Relaxed crystal structures

CoGa15Bi8P8 (C2), relaxed in r2SCAN+rVV10:
{"group": "C2", "cell": {"a": 11.709, "b": 11.728, "c": 12.923, "beta": 116.79}, "sites": [["Co", "2a", 0, 0, 0], ["Ga", "2a", 0, 0.4929, 0], ["Ga", "2b", 0, 0.2445, 0.5], ["Ga", "2b", 0, 0.7439, 0.5], ["Ga", "4c", 0.1475, 0.7214, 0.2475], ["Ga", "4c", 0.1475, 0.9691, 0.7534], ["Ga", "4c", 0.1505, 0.218, 0.2485], ["Ga", "4c", 0.1506, 0.4708, 0.7508], ["Ga", "4c", 0.2492, 0.1937, 0.0025], ["Ga", "4c", 0.2488, 0.9462, 0.5016], ["Bi", "4c", 0.0613, 0.8489, 0.8845], ["Bi", "4c", 0.0623, 0.0954, 0.3746], ["Bi", "4c", 0.0621, 0.5954, 0.3738], ["Bi", "4c", 0.0627, 0.3436, 0.8744], ["P", "4c", 0.181, 0.0894, 0.1221], ["P", "4c", 0.1866, 0.8445, 0.6272], ["P", "4c", 0.1884, 0.3455, 0.6245], ["P", "4c", 0.188, 0.5948, 0.1241]]}

NiGa15Bi8P8 (C2), relaxed in r2SCAN+rVV10:
{"group": "C2", "cell": {"a": 11.707, "b": 11.688, "c": 12.869, "beta": 116.34}, "sites": [["Ni", "2a", 0, 0, 0], ["Ga", "2a", 0, 0.4809, 0], ["Ga", "2b", 0, 0.2328, 0.5], ["Ga", "2b", 0, 0.7328, 0.5], ["Ga", "4c", 0.1465, 0.4589, 0.7486], ["Ga", "4c", 0.147, 0.959, 0.7558], ["Ga", "4c", 0.1485, 0.7119, 0.2466], ["Ga", "4c", 0.1517, 0.204, 0.247], ["Ga", "4c", 0.2481, 0.9345, 0.5033], ["Ga", "4c", 0.2491, 0.6828, 0.9957], ["Bi", "4c", 0.0573, 0.841, 0.8891], ["Bi", "4c", 0.0617, 0.3297, 0.8743], ["Bi", "4c", 0.0626, 0.0831, 0.3744], ["Bi", "4c", 0.0639, 0.5849, 0.3738], ["P", "4c", 0.1842, 0.0731, 0.1225], ["P", "4c", 0.1857, 0.8319, 0.6299], ["P", "4c", 0.1874, 0.3342, 0.6231], ["P", "4c", 0.1875, 0.5832, 0.1233]]}

TiGa15Bi8P8 (C2), relaxed in r2SCAN+rVV10:
{"group": "C2", "cell": {"a": 11.801, "b": 11.735, "c": 12.997, "beta": 116.63}, "sites": [["Ti", "2a", 0, 0, 0], ["Ga", "2a", 0, 0.4763, 0], ["Ga", "2b", 0, 0.2253, 0.5], ["Ga", "2b", 0, 0.7267, 0.5], ["Ga", "4c", 0.1395, 0.4503, 0.7444], ["Ga", "4c", 0.1472, 0.7042, 0.2485], ["Ga", "4c", 0.1504, 0.9505, 0.7537], ["Ga", "4c", 0.1531, 0.2047, 0.2538], ["Ga", "4c", 0.2454, 0.6786, 0.9976], ["Ga", "4c", 0.2458, 0.9302, 0.4967], ["Bi", "4c", 0.059, 0.0777, 0.3717], ["Bi", "4c", 0.0614, 0.3246, 0.8759], ["Bi", "4c", 0.0618, 0.8327, 0.882], ["Bi", "4c", 0.0678, 0.5782, 0.3781], ["P", "4c", 0.1854, 0.83, 0.6231], ["P", "4c", 0.1861, 0.5774, 0.1246], ["P", "4c", 0.1875, 0.3271, 0.6244], ["P", "4c", 0.2029, 0.0807, 0.1359]]}

MnGa15Bi8P8 (C2), relaxed in r2SCAN+rVV10:
{"group": "C2", "cell": {"a": 11.743, "b": 11.751, "c": 12.956, "beta": 116.34}, "sites": [["Mn", "2a", 0, 0, 0], ["Ga", "2a", 0, 0.4802, 0], ["Ga", "2b", 0, 0.2303, 0.5], ["Ga", "2b", 0, 0.731, 0.5], ["Ga", "4c", 0.1426, 0.4562, 0.7462], ["Ga", "4c", 0.1477, 0.9557, 0.7539], ["Ga", "4c", 0.1487, 0.7075, 0.2486], ["Ga", "4c", 0.1535, 0.2086, 0.2518], ["Ga", "4c", 0.246, 0.934, 0.4978], ["Ga", "4c", 0.2482, 0.6819, 0.9973], ["Bi", "4c", 0.0597, 0.8333, 0.8822], ["Bi", "4c", 0.0607, 0.0827, 0.3723], ["Bi", "4c", 0.0616, 0.3292, 0.8752], ["Bi", "4c", 0.0668, 0.5817, 0.3774], ["P", "4c", 0.1847, 0.8337, 0.6246], ["P", "4c", 0.1873, 0.3313, 0.6243], ["P", "4c", 0.1875, 0.5807, 0.1241], ["P", "4c", 0.1963, 0.0815, 0.1326]]}

CrGa15Bi8P8 (C2), relaxed in r2SCAN+rVV10:
{"group": "C2", "cell": {"a": 11.796, "b": 11.655, "c": 12.942, "beta": 116.12}, "sites": [["Cr", "2a", 0, 0, 0], ["Ga", "2a", 0, 0.4671, 0], ["Ga", "2b", 0, 0.2174, 0.5], ["Ga", "2b", 0, 0.7192, 0.5], ["Ga", "4c", 0.1358, 0.4416, 0.7429], ["Ga", "4c", 0.1486, 0.6986, 0.2472], ["Ga", "4c", 0.1493, 0.9455, 0.755], ["Ga", "4c", 0.1559, 0.1918, 0.2511], ["Ga", "4c", 0.2448, 0.6708, 0.9956], ["Ga", "4c", 0.2454, 0.9218, 0.4993], ["Bi", "4c", 0.0591, 0.3131, 0.8749], ["Bi", "4c", 0.0586, 0.8274, 0.8846], ["Bi", "4c", 0.0602, 0.0693, 0.3722], ["Bi", "4c", 0.0689, 0.5714, 0.3773], ["P", "4c", 0.1848, 0.8202, 0.6265], ["P", "4c", 0.1863, 0.3194, 0.6228], ["P", "4c", 0.1857, 0.5695, 0.1234], ["P", "4c", 0.2036, 0.0642, 0.134]]}

VGa15Bi8P8 (C2), relaxed in r2SCAN+rVV10:
{"group": "C2", "cell": {"a": 11.752, "b": 11.761, "c": 12.984, "beta": 116.78}, "sites": [["V", "2a", 0, 0, 0], ["Ga", "2a", 0, 0.4905, 0], ["Ga", "2b", 0, 0.2409, 0.5], ["Ga", "2b", 0, 0.7411, 0.5], ["Ga", "4c", 0.1453, 0.4664, 0.7475], ["Ga", "4c", 0.1474, 0.7176, 0.2486], ["Ga", "4c", 0.149, 0.9665, 0.752], ["Ga", "4c", 0.1517, 0.2186, 0.252], ["Ga", "4c", 0.2473, 0.944, 0.4983], ["Ga", "4c", 0.2498, 0.6914, 0.9986], ["Bi", "4c", 0.0611, 0.0931, 0.3735], ["Bi", "4c", 0.0621, 0.3409, 0.8749], ["Bi", "4c", 0.0638, 0.8439, 0.8803], ["Bi", "4c", 0.0652, 0.5923, 0.3766], ["P", "4c", 0.1859, 0.8437, 0.6242], ["P", "4c", 0.187, 0.592, 0.1244], ["P", "4c", 0.1883, 0.342, 0.6249], ["P", "4c", 0.1921, 0.0926, 0.1301]]}

RuGa15Bi8P8 (P1), relaxed in r2SCANh:
{"group": "P1", "cell": {"a": 8.305, "b": 12.908, "c": 8.361, "alpha": 71.12, "beta": 89.86, "gamma": 108.64}, "sites": [["Ru", "1a", 0.033, 0.1186, 0.216], ["Ga", "1a", 0.4095, 0.3723, 0.7909], ["Ga", "1a", 0.0878, 0.1256, 0.6562], ["Ga", "1a", 0.96, 0.373, 0.8368], ["Ga", "1a", 0.2885, 0.6255, 0.4604], ["Ga", "1a", 0.6646, 0.8756, 0.04], ["Ga", "1a", 0.3377, 0.6263, 0.9135], ["Ga", "1a", 0.2088, 0.8773, 0.0884], ["Ga", "1a", 0.5401, 0.1246, 0.7103], ["Ga", "1a", 0.9154, 0.3718, 0.2835], ["Ga", "1a", 0.5923, 0.1248, 0.1637], ["Ga", "1a", 0.4589, 0.3732, 0.3349], ["Ga", "1a", 0.7882, 0.6247, 0.962], ["Ga", "1a", 0.1635, 0.875, 0.5397], ["Ga", "1a", 0.8316, 0.6212, 0.4153], ["Ga", "1a", 0.7164, 0.8767, 0.5842], ["Bi", "1a", 0.0013, 0.0092, -0.0026], ["Bi", "1a", 0.8767, 0.251, 0.6223], ["Bi", "1a", 0.2501, 0.501, 0.2487], ["Bi", "1a", 0.124, 0.7516, 0.877], ["Bi", "1a", 0.5, -0.0007, 0.4995], ["Bi", "1a", 0.3601, 0.2421, 0.1298], ["Bi", "1a", 0.7465, 0.4978, 0.7543], ["Bi", "1a", 0.6246, 0.75, 0.376], ["P", "1a", 0.0042, 0.0045, 0.4916], ["P", "1a", 0.3748, 0.25, 0.6243], ["P", "1a", 0.2489, 0.5007, 0.7507], ["P", "1a", 0.627, 0.7517, 0.8737], ["P", "1a", 0.4987, 0.0001, 0.0011], ["P", "1a", 0.8888, 0.2438, 0.1242], ["P", "1a", 0.7491, 0.4972, 0.2485], ["P", "1a", 0.1207, 0.7496, 0.3763]]}

CuGa15Bi8P8 (C2), relaxed in r2SCAN+rVV10:
{"group": "C2", "cell": {"a": 11.682, "b": 11.75, "c": 12.863, "beta": 116.18}, "sites": [["Cu", "2a", 0, 0, 0], ["Ga", "2a", 0, 0.4776, 0], ["Ga", "2b", 0, 0.23, 0.5], ["Ga", "2b", 0, 0.7295, 0.5], ["Ga", "4c", 0.145, 0.955, 0.7562], ["Ga", "4c", 0.1487, 0.4564, 0.7497], ["Ga", "4c", 0.1494, 0.7065, 0.2477], ["Ga", "4c", 0.1526, 0.2052, 0.2486], ["Ga", "4c", 0.2473, 0.9323, 0.5017], ["Ga", "4c", 0.2482, 0.6798, 0.9955], ["Bi", "4c", 0.0558, 0.8329, 0.888], ["Bi", "4c", 0.0625, 0.0811, 0.3735], ["Bi", "4c", 0.063, 0.3271, 0.8749], ["Bi", "4c", 0.0633, 0.5802, 0.3745], ["P", "4c", 0.1842, 0.8306, 0.6282], ["P", "4c", 0.1852, 0.0751, 0.1253], ["P", "4c", 0.1876, 0.3304, 0.6235], ["P", "4c", 0.1885, 0.5784, 0.1236]]}
